Relaxed point defects in Sc2AsS (R-3m)

Each is one defect in a periodic cell, named by the atoms that it adds and removes. Nearby atoms may have rearranged, and its site needn't be the most stable one. Unless it was free, the lattice is the bulk crystal's, which may come from another functional.

One interstitial Be atom (As16BeS16Sc32), relaxed in r2SCAN with the lattice free:
65
Lattice="-7.5809 -4.3769 -6.1764 0 -8.7537 6.1764 -7.5809 4.3769 6.1764" pbc="T T T"
Sc -5.686 -3.285 -4.6
Sc -7.579 -4.378 -1.574
Sc -3.796 -4.366 -1.549
Sc -5.678 -1.107 -1.549
As -5.695 -9.862 0.007
As -9.476 -9.794 -0.02
As -7.585 -6.564 -0.02
As -3.785 -6.552 0.007
As -13.218 -3.312 -0.02
As -9.476 -3.29 -0.02
As -5.733 -3.312 -0.02
As -1.895 -3.207 0.047
As -11.386 -0.004 0.007
As -7.565 -0.004 0.007
As -3.723 -0.04 0.047
As -0.066 -0.04 0.047
Be -1.895 -1.096 0.777
Sc -3.791 -8.754 1.542
Sc -9.476 -5.473 1.535
Sc -9.476 1.091 1.542
Sc -9.476 -11.785 1.643
Sc -11.379 -8.734 1.556
Sc -7.573 -8.734 1.556
Sc -13.251 -5.49 1.556
Sc -5.7 -5.49 1.556
Sc -1.895 -5.471 1.576
Sc -14.942 -2.317 1.643
Sc -4.009 -2.317 1.643
Sc -11.348 -2.194 1.556
Sc -7.603 -2.194 1.556
Sc -5.684 1.092 1.576
S -1.895 -1.096 2.956
S -11.394 -10.907 3.114
S -7.557 -10.907 3.114
S -5.675 -7.667 3.102
S -9.476 -7.644 3.095
S -15.141 -4.417 3.114
S -11.356 -4.387 3.095
S -7.595 -4.387 3.095
S -3.81 -4.417 3.114
S -13.222 -1.094 3.114
S -9.476 -1.084 3.102
S -5.729 -1.094 3.114
Sc -9.476 -9.831 4.64
Sc -11.378 -6.571 4.638
Sc -7.573 -6.571 4.638
Sc -3.776 -6.568 4.627
Sc -0.013 -6.568 4.627
Sc -13.25 -3.294 4.64
Sc -9.476 -3.276 4.638
Sc -5.702 -3.294 4.64
Sc -1.895 -3.286 4.602
Sc -7.574 0.011 4.627
Sc -3.792 -0.001 4.602
Sc -5.693 3.269 4.627
As -9.476 -5.473 6.168
As -5.675 -5.485 6.184
As -7.586 -2.175 6.184
As -3.785 -2.187 6.156
Sc -7.579 -4.378 7.718
S -11.394 -6.58 9.237
S -7.557 -6.58 9.237
S -9.476 -3.258 9.237
S -5.695 -3.29 9.278
Sc -9.476 -5.473 10.539
